Relaxed structures from a DFT study of one Ni atom on free-standing monolayer h-BN with a divacancy

They can include metastable forms and reference structures, such as a clean host or a free molecule. Learned potentials proposed many of the starting structures, and made any amorphous part.

A slab (35 B, 35 N and 1 Ni atoms), relaxed in r2SCAN+rVV10:
71
Lattice="14.9964 0 0 -7.4982 12.9873 0 0 0 14" pbc="T T F"
N 1.875 6.144 6.644
N 4.376 6.13 6.645
B 3.124 6.854 6.639
N 3.114 8.29 6.643
B 4.364 0.369 6.745
B 6.872 0.36 6.721
N 4.378 1.807 6.724
N 6.88 1.801 6.717
B 3.139 2.537 6.73
B 5.635 2.525 6.705
B 8.139 2.518 6.729
N 0.639 4.003 6.727
N 3.132 3.975 6.685
N 5.632 3.966 6.682
N 8.133 3.961 6.716
B -0.625 4.701 6.733
B 1.883 4.707 6.679
B 4.382 4.69 6.666
B 6.884 4.682 6.69
B 9.386 4.679 6.729
N -3.126 6.135 6.723
N -0.63 6.145 6.689
N 6.879 6.126 6.682
N 9.377 6.126 6.717
B 5.627 6.845 6.666
B 8.128 6.843 6.705
B -1.881 6.861 6.703
B 0.619 6.861 6.66
B 10.622 6.854 6.722
N -4.386 8.305 6.728
N -1.888 8.307 6.699
N 0.613 8.303 6.658
N 5.621 8.286 6.684
N 8.122 8.291 6.723
B -3.137 9.025 6.723
B -0.636 9.024 6.684
B 1.865 9.019 6.66
B 4.362 9.001 6.678
B 6.87 8.999 6.729
B 9.359 9.021 6.745
N 4.35 10.43 6.725
N -3.146 10.473 6.74
N -0.641 10.467 6.699
N 1.861 10.459 6.688
B -1.887 11.19 6.723
B 0.616 11.184 6.702
B 3.114 11.176 6.731
N -1.888 12.631 6.728
N 0.621 12.625 6.722
B 9.382 0.353 6.752
N 1.884 1.817 6.796
N 9.386 1.796 6.76
B 10.649 2.509 6.789
B 0.63 2.573 6.835
N -1.864 3.97 6.779
N 10.635 3.959 6.76
B 11.883 4.684 6.753
N 6.866 10.445 6.795
N -5.652 10.483 6.79
B -4.39 11.192 6.778
B 5.584 11.154 6.834
N -4.408 12.639 6.79
N 3.127 12.616 6.777
B 11.904 0.337 6.869
B 1.866 0.388 6.857
N 11.897 1.788 6.852
B 13.157 2.508 6.871
B 8.095 11.175 6.856
N -0.572 1.866 6.99
N 5.595 12.548 6.988
Ni 14.832 0.094 7.361

A slab (35 B, 35 N and 1 Ni atoms), relaxed in r2SCAN+rVV10:
71
Lattice="14.9964 0 0 -7.4982 12.9873 0 0 0 14" pbc="T T F"
Ni 14.833 0.095 6.641
N -0.572 1.866 7.016
N 5.596 12.548 7.01
B 11.904 0.337 7.132
B 1.867 0.388 7.146
B 13.158 2.508 7.135
B 8.095 11.175 7.142
N 1.885 1.818 7.207
N 9.387 1.797 7.245
N 11.897 1.789 7.153
B 10.649 2.509 7.217
B 0.63 2.573 7.169
N -1.864 3.97 7.227
N 10.635 3.959 7.246
N 6.866 10.445 7.201
N -5.651 10.484 7.213
B -4.39 11.192 7.227
B 5.585 11.154 7.162
N -4.407 12.639 7.215
N 3.128 12.616 7.223
B 4.365 0.37 7.261
B 6.873 0.36 7.285
B 9.383 0.353 7.251
N 4.379 1.807 7.28
N 6.881 1.802 7.288
B 3.14 2.537 7.273
B 5.636 2.525 7.299
B 8.139 2.518 7.276
N 0.64 4.003 7.276
N 3.133 3.975 7.317
N 5.632 3.966 7.32
N 8.134 3.962 7.288
B -0.624 4.701 7.272
B 1.884 4.708 7.322
B 4.383 4.69 7.334
B 6.885 4.683 7.312
B 9.387 4.679 7.276
B 11.883 4.684 7.253
N -3.125 6.135 7.283
N -0.629 6.145 7.315
N 6.879 6.126 7.318
N 9.378 6.127 7.287
B 5.627 6.846 7.332
B 8.129 6.843 7.297
B -1.88 6.861 7.303
B 0.62 6.861 7.342
B 10.622 6.854 7.284
N -4.385 8.305 7.278
N -1.887 8.307 7.308
N 0.614 8.303 7.344
N 5.621 8.286 7.312
N 8.122 8.291 7.277
B -3.136 9.025 7.283
B -0.635 9.025 7.321
B 1.866 9.019 7.34
B 4.363 9.001 7.318
B 6.871 8.999 7.268
B 9.36 9.022 7.258
N 4.351 10.431 7.27
N -3.145 10.474 7.267
N -0.64 10.468 7.307
N 1.862 10.459 7.312
B -1.887 11.19 7.284
B 0.616 11.184 7.302
B 3.115 11.176 7.268
N -1.888 12.631 7.279
N 0.622 12.625 7.282
N 1.875 6.144 7.356
N 4.377 6.131 7.353
B 3.124 6.854 7.359
N 3.115 8.291 7.353

A slab (35 B and 35 N atoms), relaxed in r2SCAN+rVV10:
70
Lattice="14.9964 0 0 -7.4982 12.9873 0 0 0 14" pbc="T T F"
B 1.796 0.107 0.016
B 4.363 0.305 0.008
B 6.857 0.33 0.009
B 9.342 0.349 0.018
B 11.82 0.397 0.035
N 1.798 1.603 0.02
N 4.337 1.743 0.009
N 6.835 1.775 0.008
N 9.321 1.793 0.014
N 11.788 1.819 0.024
B 0.586 2.387 0.035
B 3.057 2.404 0.015
B 5.582 2.489 0.008
B 8.076 2.511 0.009
B 10.554 2.531 0.016
B 13.036 2.502 0.037
N -1.912 3.949 0.031
N 0.596 3.873 0.031
N 3.084 3.875 0.019
N 5.59 3.936 0.009
N 8.083 3.958 0.008
N 10.576 3.968 0.015
B -0.64 4.629 0.03
B 1.848 4.613 0.025
B 4.336 4.64 0.015
B 6.837 4.677 0.009
B 9.332 4.687 0.01
B 11.838 4.671 0.021
N -3.136 6.109 0.017
N -0.623 6.078 0.025
N 1.871 6.074 0.025
N 4.366 6.104 0.017
N 6.856 6.128 0.01
N 9.349 6.13 0.009
B -1.87 6.807 0.02
B 0.628 6.804 0.024
B 3.121 6.823 0.022
B 10.612 6.834 0.012
B 5.618 6.862 0.015
B 8.105 6.858 0.009
N -1.856 8.249 0.015
N -4.367 8.272 0.009
N 0.642 8.254 0.022
N 3.144 8.28 0.023
N 5.655 8.328 0.018
N 8.128 8.31 0.009
B -3.102 8.968 0.01
B -0.606 8.974 0.017
B 1.891 8.991 0.023
B 4.398 9.03 0.024
B 9.386 9.006 0.008
B 6.915 9.087 0.014
N -5.583 10.446 0.008
N -3.084 10.405 0.007
N -0.603 10.42 0.014
N 1.893 10.437 0.022
N 4.413 10.484 0.029
N 6.98 10.579 0.018
B -4.317 11.117 0.007
B -1.848 11.139 0.009
B 0.639 11.153 0.017
B 3.14 11.177 0.027
B 5.695 11.236 0.033
B 8.274 11.327 0.015
N -4.369 12.549 0.008
N -1.878 12.582 0.007
N 0.61 12.598 0.014
N 3.093 12.618 0.028
N -0.721 1.853 0.064
N 5.504 12.635 0.061
